Relaxed point defects in Nb2SiNi3 (P63/mmc)

Each is one defect in a periodic cell, named by the atoms that it adds and removes. Nearby atoms may have rearranged, and its site needn't be the most stable one. Unless it was free, the lattice is the bulk crystal's, which may come from another functional.

One Nb vacancy (Nb31Ni48Si16, net moment 44.1 μB), relaxed in r2SCAN:
95
Lattice="4.8478 8.3966 0 4.8478 -8.3966 0 0 0 -15.249" pbc="T T T"
Si 4.848 0 -15.241
Nb 4.848 5.598 -14.771
Nb 4.848 -2.764 -14.734
Nb 2.454 1.382 -14.734
Nb 7.241 1.382 -14.734
Ni 4.848 -6.978 -13.339
Ni 3.652 -4.908 -13.339
Ni 6.043 -4.908 -13.339
Ni 2.427 -2.784 -13.346
Ni 7.269 -2.784 -13.346
Ni 1.226 -0.705 -13.346
Ni 3.62 -0.709 -13.309
Ni 6.075 -0.709 -13.309
Ni 8.47 -0.705 -13.346
Ni 4.848 1.418 -13.309
Ni 3.647 3.489 -13.346
Ni 6.048 3.489 -13.346
Nb 4.848 -2.955 -11.854
Nb 2.288 1.478 -11.854
Nb 7.407 1.478 -11.854
Nb 4.848 5.598 -11.919
Si 4.848 0 -11.441
Si 2.462 4.22 -11.431
Si 7.234 4.22 -11.431
Si 4.848 8.353 -11.431
Nb 2.43 -1.396 -10.975
Nb 7.266 -1.396 -10.975
Nb 4.848 2.792 -10.975
Ni 3.639 -3.484 -9.532
Ni 6.056 -3.484 -9.532
Ni 4.848 -1.413 -9.538
Ni 1.226 0.695 -9.532
Ni 3.624 0.707 -9.538
Ni 6.072 0.707 -9.538
Ni 8.469 0.695 -9.532
Ni 2.435 2.789 -9.532
Ni 7.261 2.789 -9.532
Ni 3.654 4.908 -9.526
Ni 6.042 4.908 -9.526
Ni 4.848 6.977 -9.526
Nb 4.848 -5.598 -8.305
Nb 2.427 -1.398 -8.111
Nb 7.268 -1.398 -8.111
Nb 4.848 2.795 -8.111
Si 4.848 0 -7.621
Si 2.432 4.203 -7.618
Si 7.263 4.203 -7.618
Si 4.848 8.387 -7.618
Nb 4.848 -2.836 -7.159
Nb 2.392 1.418 -7.159
Nb 7.304 1.418 -7.159
Nb 4.848 5.598 -7.141
Ni 4.848 -6.972 -5.742
Ni 3.658 -4.911 -5.742
Ni 6.038 -4.911 -5.742
Ni 2.426 -2.782 -5.721
Ni 7.269 -2.782 -5.721
Ni 1.228 -0.706 -5.721
Ni 3.622 -0.707 -5.723
Ni 6.073 -0.707 -5.723
Ni 8.468 -0.706 -5.721
Ni 4.848 1.415 -5.723
Ni 3.649 3.488 -5.721
Ni 6.046 3.488 -5.721
Nb 4.848 -2.792 -4.299
Nb 2.429 1.396 -4.299
Nb 7.266 1.396 -4.299
Nb 4.848 5.598 -4.301
Si 4.848 -8.385 -3.818
Si 2.434 -4.204 -3.818
Si 7.261 -4.204 -3.818
Si 4.848 0 -3.806
Nb 4.848 -5.598 -3.329
Nb 2.421 -1.401 -3.327
Nb 7.275 -1.401 -3.327
Nb 4.848 2.802 -3.327
Ni 3.652 -3.492 -1.9
Ni 6.043 -3.492 -1.9
Ni 4.848 -1.418 -1.9
Ni 1.226 0.711 -1.9
Ni 3.62 0.709 -1.9
Ni 6.076 0.709 -1.9
Ni 8.469 0.711 -1.9
Ni 2.422 2.781 -1.9
Ni 7.274 2.781 -1.9
Ni 3.648 4.905 -1.906
Ni 6.047 4.905 -1.906
Ni 4.848 6.983 -1.906
Nb 4.848 -5.598 -0.45
Nb 2.429 -1.397 -0.479
Nb 7.267 -1.397 -0.479
Nb 4.848 2.793 -0.479
Si 4.848 -8.393 0.001
Si 2.427 -4.2 0.001
Si 7.268 -4.2 0.001

One Ni vacancy (Nb32Ni47Si16, net moment 47.8 μB), relaxed in r2SCAN:
95
Lattice="4.8478 8.3966 0 4.8478 -8.3966 0 0 0 -15.249" pbc="T T T"
Si 4.848 -8.387 -15.225
Si 4.848 -0.003 -15.247
Si 2.425 4.196 -15.245
Si 7.271 4.196 -15.245
Nb 4.848 -2.796 -14.76
Nb 2.439 1.403 -14.768
Nb 7.256 1.403 -14.768
Nb 4.848 5.609 -14.766
Ni 3.656 -4.957 -13.343
Ni 6.04 -4.957 -13.343
Ni 2.423 -2.782 -13.343
Ni 7.273 -2.782 -13.343
Ni 1.222 -0.667 -13.343
Ni 3.618 -0.706 -13.343
Ni 6.077 -0.706 -13.343
Ni 8.473 -0.667 -13.343
Ni 4.848 1.416 -13.343
Ni 3.647 3.491 -13.343
Ni 6.049 3.491 -13.343
Nb 4.848 -2.796 -11.926
Nb 2.439 1.403 -11.918
Nb 7.256 1.403 -11.918
Nb 4.848 5.609 -11.92
Si 4.848 -8.387 -11.461
Si 4.848 -0.003 -11.439
Si 2.425 4.196 -11.44
Si 7.271 4.196 -11.44
Nb 4.848 -5.587 -10.979
Nb 2.422 -1.401 -10.964
Nb 7.274 -1.401 -10.964
Nb 4.848 2.794 -10.959
Ni 3.65 -3.492 -9.537
Ni 6.045 -3.492 -9.537
Ni 4.848 -1.415 -9.535
Ni 1.224 0.712 -9.534
Ni 3.62 0.709 -9.535
Ni 6.076 0.709 -9.535
Ni 8.472 0.712 -9.534
Ni 2.426 2.785 -9.528
Ni 7.269 2.785 -9.528
Ni 3.65 4.91 -9.534
Ni 6.045 4.91 -9.534
Ni 4.848 6.989 -9.542
Nb 4.848 -5.597 -8.124
Nb 2.424 -1.399 -8.112
Nb 7.272 -1.399 -8.112
Nb 4.848 2.804 -8.107
Si 2.425 -4.195 -7.624
Si 7.271 -4.195 -7.624
Si 0 0 -7.625
Si 4.848 0.001 -7.625
Nb 4.848 -2.798 -7.143
Nb 2.423 1.402 -7.145
Nb 7.273 1.402 -7.145
Nb 4.848 5.601 -7.143
Ni 4.848 -6.978 -5.718
Ni 3.651 -4.905 -5.718
Ni 6.044 -4.905 -5.718
Ni 2.424 -2.78 -5.718
Ni 7.272 -2.78 -5.718
Ni 1.227 -0.706 -5.718
Ni 3.622 -0.706 -5.718
Ni 6.074 -0.706 -5.718
Ni 8.469 -0.706 -5.718
Ni 4.848 1.417 -5.718
Ni 3.649 3.492 -5.718
Ni 6.046 3.492 -5.718
Nb 4.848 -2.798 -4.293
Nb 2.423 1.402 -4.292
Nb 7.273 1.402 -4.292
Nb 4.848 5.601 -4.294
Si 2.425 -4.195 -3.813
Si 7.271 -4.195 -3.813
Si 0 0 -3.812
Si 4.848 0.001 -3.812
Nb 4.848 -5.597 -3.313
Nb 2.424 -1.399 -3.324
Nb 7.272 -1.399 -3.324
Nb 4.848 2.804 -3.329
Ni 3.65 -3.492 -1.9
Ni 6.045 -3.492 -1.9
Ni 4.848 -1.415 -1.902
Ni 1.224 0.712 -1.902
Ni 3.62 0.709 -1.902
Ni 6.076 0.709 -1.902
Ni 8.472 0.712 -1.902
Ni 2.426 2.785 -1.908
Ni 7.269 2.785 -1.908
Ni 3.65 4.91 -1.903
Ni 6.045 4.91 -1.903
Ni 4.848 6.989 -1.894
Nb 4.848 -5.587 -0.457
Nb 2.422 -1.401 -0.473
Nb 7.274 -1.401 -0.473
Nb 4.848 2.794 -0.478

One Si vacancy (Nb32Ni48Si15, net moment 47.8 μB), relaxed in r2SCAN:
95
Lattice="4.8478 8.3966 0 4.8478 -8.3966 0 0 0 -15.249" pbc="T T T"
Nb 4.848 -2.799 -14.769
Nb 2.435 1.406 -14.779
Nb 7.261 1.406 -14.779
Nb 4.848 5.585 -14.779
Ni 4.848 -7.014 -13.405
Ni 1.198 -0.692 -13.405
Ni 8.498 -0.692 -13.405
Ni 3.65 -4.915 -13.349
Ni 6.046 -4.915 -13.349
Ni 2.416 -2.778 -13.349
Ni 7.28 -2.778 -13.349
Ni 3.614 -0.703 -13.349
Ni 6.081 -0.703 -13.349
Ni 4.848 1.415 -13.348
Ni 3.65 3.491 -13.348
Ni 6.046 3.491 -13.348
Nb 4.848 -2.799 -11.931
Nb 2.423 1.399 -11.934
Nb 7.273 1.399 -11.934
Nb 4.848 5.599 -11.934
Si 0 0 -11.438
Si 4.848 0.004 -11.439
Si 2.428 4.196 -11.439
Si 7.268 4.196 -11.439
Nb 4.848 -5.599 -10.974
Nb 2.423 -1.399 -10.974
Nb 7.273 -1.399 -10.974
Nb 4.848 2.799 -10.956
Ni 3.65 -3.491 -9.539
Ni 6.046 -3.491 -9.539
Ni 4.848 -1.415 -9.539
Ni 1.227 0.708 -9.534
Ni 3.621 0.708 -9.534
Ni 6.075 0.708 -9.534
Ni 8.469 0.708 -9.534
Ni 2.424 2.782 -9.534
Ni 7.272 2.782 -9.534
Ni 3.651 4.907 -9.534
Ni 6.045 4.907 -9.534
Ni 4.848 6.98 -9.534
Nb 4.848 -5.597 -8.11
Nb 2.425 -1.4 -8.11
Nb 7.271 -1.4 -8.11
Nb 4.848 2.799 -8.106
Si 2.424 -4.198 -7.624
Si 0 0 -7.624
Si 4.848 0 -7.624
Si 2.424 4.198 -7.624
Nb 4.848 -2.799 -7.143
Nb 2.425 1.4 -7.139
Nb 7.271 1.4 -7.139
Nb 4.848 5.597 -7.139
Ni 4.848 -6.98 -5.715
Ni 3.651 -4.907 -5.715
Ni 6.045 -4.907 -5.715
Ni 2.424 -2.782 -5.715
Ni 7.272 -2.782 -5.715
Ni 1.227 -0.708 -5.715
Ni 3.621 -0.708 -5.715
Ni 6.075 -0.708 -5.715
Ni 8.469 -0.708 -5.715
Ni 4.848 1.415 -5.71
Ni 3.65 3.491 -5.71
Ni 6.046 3.491 -5.71
Nb 4.848 -2.799 -4.293
Nb 2.423 1.399 -4.275
Nb 7.273 1.399 -4.275
Nb 4.848 5.599 -4.275
Si 2.428 -4.196 -3.81
Si 7.268 -4.196 -3.81
Si 0 0 -3.811
Si 4.848 -0.004 -3.81
Nb 4.848 -5.599 -3.315
Nb 2.423 -1.399 -3.315
Nb 7.273 -1.399 -3.315
Nb 4.848 2.799 -3.318
Ni 3.65 -3.491 -1.901
Ni 6.046 -3.491 -1.901
Ni 4.848 -1.415 -1.901
Ni 3.614 0.703 -1.9
Ni 6.081 0.703 -1.9
Ni 2.416 2.778 -1.9
Ni 7.28 2.778 -1.9
Ni 3.65 4.915 -1.9
Ni 6.046 4.915 -1.9
Ni 1.198 0.692 -1.844
Ni 8.498 0.692 -1.844
Ni 4.848 7.014 -1.844
Nb 4.848 -5.585 -0.47
Nb 2.435 -1.406 -0.47
Nb 7.261 -1.406 -0.47
Nb 4.848 2.799 -0.48
Si 2.424 -4.198 0
Si 4.848 0 0
Si 2.424 4.198 0
